Computed properties of CdGa4P4Te (R3m)

This crystal was built from CdGa4Bi4S (R3m; itself a constructed crystal) by replacing S by Te, then replacing Bi by P.

Method
We optimised the atoms and lattice with plane-wave r2SCAN in our DFT code, keeping the symmetry. We then ran the hybrid HSE06 (VASP) on the result. For comparison we relaxed it with PBEsol (our DFT code).

Computing times, on virtual CPUs of a shared AMD EPYC server
Method | k-points | One run
r2SCAN (our DFT code) | 8×8×8 | 2.8 min on 1 CPU
PBEsol (our DFT code) | 8×8×8 | 2 min on 1 CPU
r2SCAN+D3(BJ)-ATM (our DFT code) | 8×8×8 | 1.7 min on 1 CPU
HSE06 (VASP) | 4×4×4 | not given
One run is the wall time to compute the 10-atom cell from scratch, at fixed geometry with those k-points, plus any analysis of its bands, orbitals and charges, which differs between methods.

Spin-orbit coupling is left out of the properties listed below, though the crystal holds Te. The formation energy's elemental references include orthorhombic P.

Structure
Trigonal, R3m (No. 160, hexagonal axes), with a = 3.946 Å, c = 50.266 Å
Te 3a (0, 0, 0.3514)
Ga 3a (0, 0, 0.1940), 3a (0, 0, 0.4034), 3a (0, 0, 0.5894), 3a (0, 0, 0.7986)
Cd 3a (0, 0, 0.9869)
P 3a (0, 0, 0.1467), 3a (0, 0, 0.5421), 3a (0, 0, 0.7513), 3a (0, 0, 0.9375)

Cd has 1 P at 2.48 and 3 Te at 2.76 Å.

Properties
Property | r2SCAN | HSE06 | PBEsol
Band gap (eV) | 0.30 | 0.73 | 0.00
Formation energy (eV/atom) | −0.425 | n/a | −0.310
Volume per atom (Å³) | 22.60 | n/a | 22.34
Harmonic-mean electron mass (m_e) | 0.136 | n/a | n/a
Harmonic-mean hole mass (m_e) | 0.32 | n/a | n/a

In r2SCAN the gap is direct; the valence edge is mainly Te p; the conduction edge is mainly Ga s and P s.

Stability
At 0 K, r2SCAN finds no imaginary vibration at the zone centre.